Relaxed structures: Pm-3m LaPd3(111) on Pnma SnS(100)

4 cells of LaPd3(111) on 7 of SnS(100), with [10-1] along [011]; the film is strained by +2.3% and −1.0% in the plane and −0.4% along its normal. The learned potential PET-MAD placed the film on the substrate, for up to three pairs of terminations. DFT then relaxed up to 6 Å on each side of the interface, with the rest of the substrate held and the rest of the film rigid, and the same atoms of each slab alone.

The interface (20 La, 60 Pd, 56 S and 56 Sn atoms), relaxed in r2SCAN+rVV10:
192
Lattice="3.9622 4.4259 0 -15.8489 13.2777 0 0 0 46.08" pbc="T T F"
Sn -0.996 3.968 7.064
Sn 2.967 3.968 7.064
Sn -8.92 8.394 7.064
Sn -4.958 8.394 7.064
Sn -0.996 8.394 7.064
Sn -12.882 12.82 7.064
Sn -8.92 12.82 7.064
S 0.986 2.235 7.428
S -6.939 6.661 7.428
S -2.977 6.661 7.428
S 0.986 6.661 7.428
S -10.901 11.087 7.428
S -6.939 11.087 7.428
S -10.901 15.512 7.428
S -4.96 4.435 9.628
S -0.997 4.435 9.628
S 2.965 4.435 9.628
S -8.922 8.861 9.628
S -4.96 8.861 9.628
S -12.884 13.287 9.628
S -8.922 13.287 9.628
Sn 0.98 1.739 9.976
Sn -6.944 6.165 9.976
Sn -2.982 6.165 9.976
Sn 0.98 6.165 9.976
Sn -10.906 10.591 9.976
Sn -6.944 10.591 9.976
Sn -10.906 15.017 9.976
Sn -0.991 2.769 12.675
Sn -4.953 7.195 12.675
Sn -0.991 7.195 12.675
Sn -12.877 11.621 12.675
Sn -8.915 11.621 12.675
Sn -4.953 11.621 12.675
Sn -12.877 16.047 12.675
S -2.972 4.495 13.021
S 0.991 4.495 13.021
S -6.934 8.921 13.021
S -2.972 8.921 13.021
S -14.858 13.347 13.021
S -10.896 13.347 13.021
S -6.934 13.347 13.021
S -0.991 2.282 15.265
S -4.953 6.708 15.265
S -0.991 6.708 15.265
S -12.877 11.134 15.265
S -8.915 11.134 15.265
S -4.953 11.134 15.265
S -12.877 15.56 15.265
Sn -2.972 4.982 15.611
Sn 0.991 4.982 15.611
Sn -10.896 9.408 15.611
Sn -6.934 9.408 15.611
Sn -2.972 9.408 15.611
Sn -14.858 13.834 15.611
Sn -10.896 13.834 15.611
Sn -0.991 3.869 18.256
Sn 2.972 3.869 18.256
Sn -8.915 8.295 18.256
Sn -4.953 8.295 18.256
Sn -0.991 8.295 18.256
Sn -12.877 12.721 18.256
Sn -8.915 12.721 18.256
S 0.991 2.144 18.603
S -6.934 6.569 18.603
S -2.972 6.569 18.603
S 0.991 6.569 18.603
S -10.896 10.995 18.603
S -6.934 10.995 18.603
S -10.896 15.421 18.603
S -4.953 4.356 20.847
S -0.991 4.356 20.847
S 2.972 4.356 20.847
S -8.915 8.782 20.847
S -4.953 8.782 20.847
S -12.877 13.208 20.847
S -8.915 13.208 20.847
Sn 0.991 1.656 21.193
Sn -6.934 6.082 21.193
Sn -2.972 6.082 21.193
Sn 0.991 6.082 21.193
Sn -10.896 10.508 21.193
Sn -6.934 10.508 21.193
Sn -10.896 14.934 21.193
Sn -8.983 11.538 23.719
Sn -12.764 16.101 23.743
Sn -5.168 11.54 23.79
Sn -12.803 11.62 23.893
Sn -4.963 7.46 24.024
Sn -0.421 8.02 24.009
Sn -0.752 3.179 24.247
S 1.342 4.669 24.205
S -7.092 13.153 24.166
S -14.788 13.334 24.209
S -10.817 13.31 24.304
S -2.37 5.27 24.362
S -7.174 8.727 24.52
S -6.09 5.308 24.95
S -9.349 10.625 26.263
S -5.438 10.94 26.381
S -12.753 15.361 26.354
S -0.026 7.177 26.465
S -4.114 7.756 26.507
S -12.937 11.303 26.558
S -0.543 3.235 26.934
Sn 1.34 4.944 26.919
Sn -2.223 5.99 26.907
Sn -14.493 13.404 26.907
Sn -10.674 13.813 26.953
Sn -7.938 8.502 27.067
Sn -7.565 11.974 27.464
Sn -5.631 5.904 27.552
La -10.917 10.632 28.879
La -4.886 9.381 28.974
La -2.879 3.64 29.116
La -12.863 16.007 29.205
Pd 0.048 3.163 29.423
Pd 2.119 5.437 29.439
Pd -7.012 7.299 29.355
Pd -7.881 9.967 29.376
Pd -11.765 13.322 29.42
Pd -9.869 15.495 29.422
Pd -0.997 5.978 29.465
Pd -3.778 6.527 29.463
Pd -1.935 8.618 29.477
Pd -5.81 12.245 29.481
Pd -9.013 12.857 29.476
Pd -14.854 13.805 29.475
Pd 1.405 2.19 31.742
Pd -1.61 2.721 31.732
La -5.569 6.055 31.749
Pd -0.559 7.709 31.745
Pd -3.629 8.292 31.692
Pd -6.488 8.85 31.686
Pd -9.538 9.466 31.708
Pd -4.56 11.004 31.69
Pd -10.514 12.124 31.721
Pd -8.447 14.407 31.723
Pd -11.512 14.931 31.742
Pd 3.357 4.362 31.764
La 0.382 4.926 31.797
Pd -2.598 5.423 31.764
La -7.528 11.633 31.784
La -13.47 12.694 31.803
La -0.263 1.638 34.133
Pd 1.718 3.851 34.133
Pd -1.254 4.404 34.133
Pd -4.226 4.957 34.133
Pd 0.727 6.617 34.133
La -2.245 7.17 34.133
Pd -5.216 7.723 34.133
La -8.188 8.277 34.133
Pd -3.235 9.936 34.133
Pd -6.207 10.489 34.133
Pd -9.178 11.043 34.133
Pd -12.15 11.596 34.133
Pd -7.197 13.256 34.133
La -10.169 13.809 34.133
Pd -13.141 14.362 34.133
Pd -11.16 16.575 34.133
Pd 0.071 3.325 36.537
La -2.905 3.851 36.525
Pd 1.997 5.491 36.534
Pd -0.889 6.037 36.536
Pd -3.947 6.597 36.534
Pd -6.832 7.144 36.536
Pd -1.91 8.858 36.537
La -4.886 9.384 36.525
Pd -7.853 9.964 36.537
La -10.829 10.49 36.525
Pd -5.928 12.13 36.534
Pd -8.813 12.676 36.536
Pd -11.871 13.236 36.534
Pd -14.756 13.783 36.536
Pd -9.834 15.497 36.537
La -12.81 16.023 36.525
Pd 1.364 2.19 38.838
Pd -1.55 2.736 38.832
Pd 3.377 4.427 38.828
Pd -2.566 5.534 38.828
Pd -0.617 7.723 38.838
Pd -3.532 8.269 38.832
Pd -6.56 8.829 38.838
Pd -9.475 9.375 38.832
Pd -4.547 11.066 38.828
Pd -10.49 12.172 38.828
Pd -8.541 14.362 38.838
Pd -11.456 14.908 38.832
La 0.406 4.956 39.051
La -5.537 6.063 39.051
La -7.518 11.595 39.051
La -13.462 12.702 39.051

The strained slab of Pm-3m LaPd3(111) alone (20 La and 60 Pd atoms), relaxed in r2SCAN+rVV10:
80
Lattice="3.9622 4.4259 0 -15.8489 13.2777 0 0 0 23.04" pbc="T T F"
La -2.93 3.813 6.581
La -4.911 9.346 6.581
La -10.855 10.453 6.581
La -12.837 15.985 6.581
Pd 0.038 3.22 6.841
Pd 2.076 5.483 6.836
Pd -0.983 6.045 6.837
Pd -3.868 6.588 6.836
Pd -6.927 7.151 6.837
Pd -1.944 8.752 6.841
Pd -7.888 9.858 6.842
Pd -5.85 12.12 6.836
Pd -8.907 12.683 6.837
Pd -11.792 13.227 6.836
Pd -14.85 13.79 6.837
Pd -9.869 15.39 6.842
Pd 1.416 2.17 9.125
Pd -1.631 2.737 9.123
Pd 3.35 4.349 9.125
La 0.383 4.923 9.137
Pd -2.593 5.456 9.125
La -5.56 6.029 9.137
Pd -0.565 7.702 9.125
Pd -3.613 8.269 9.124
Pd -6.508 8.809 9.125
Pd -9.556 9.376 9.124
Pd -4.575 10.988 9.125
La -7.542 11.561 9.137
Pd -10.518 12.095 9.125
La -13.485 12.667 9.137
Pd -8.49 14.341 9.125
Pd -11.537 14.908 9.123
La -0.274 1.612 11.522
Pd 1.707 3.825 11.522
Pd -1.265 4.378 11.522
Pd -4.237 4.931 11.522
Pd 0.716 6.591 11.522
La -2.256 7.144 11.522
Pd -5.227 7.697 11.522
La -8.199 8.251 11.522
Pd -3.246 9.91 11.522
Pd -6.218 10.464 11.522
Pd -9.189 11.017 11.522
Pd -12.161 11.57 11.522
Pd -7.208 13.23 11.522
La -10.18 13.783 11.522
Pd -13.152 14.336 11.522
Pd -11.171 16.549 11.522
Pd 0.06 3.3 13.925
La -2.916 3.825 13.914
Pd 1.986 5.465 13.923
Pd -0.899 6.011 13.925
Pd -3.958 6.571 13.923
Pd -6.843 7.118 13.925
Pd -1.921 8.832 13.925
La -4.897 9.358 13.914
Pd -7.864 9.938 13.925
La -10.84 10.464 13.914
Pd -5.939 12.104 13.923
Pd -8.824 12.65 13.925
Pd -11.882 13.21 13.923
Pd -14.767 13.757 13.925
Pd -9.845 15.471 13.925
La -12.821 15.997 13.914
Pd 1.353 2.165 16.226
Pd -1.561 2.711 16.221
Pd 3.367 4.401 16.217
Pd -2.577 5.508 16.217
Pd -0.628 7.697 16.226
Pd -3.542 8.243 16.221
Pd -6.571 8.803 16.226
Pd -9.486 9.349 16.221
Pd -4.558 11.04 16.217
Pd -10.501 12.147 16.217
Pd -8.552 14.336 16.226
Pd -11.467 14.882 16.221
La 0.395 4.93 16.439
La -5.548 6.037 16.439
La -7.529 11.569 16.439
La -13.473 12.676 16.439
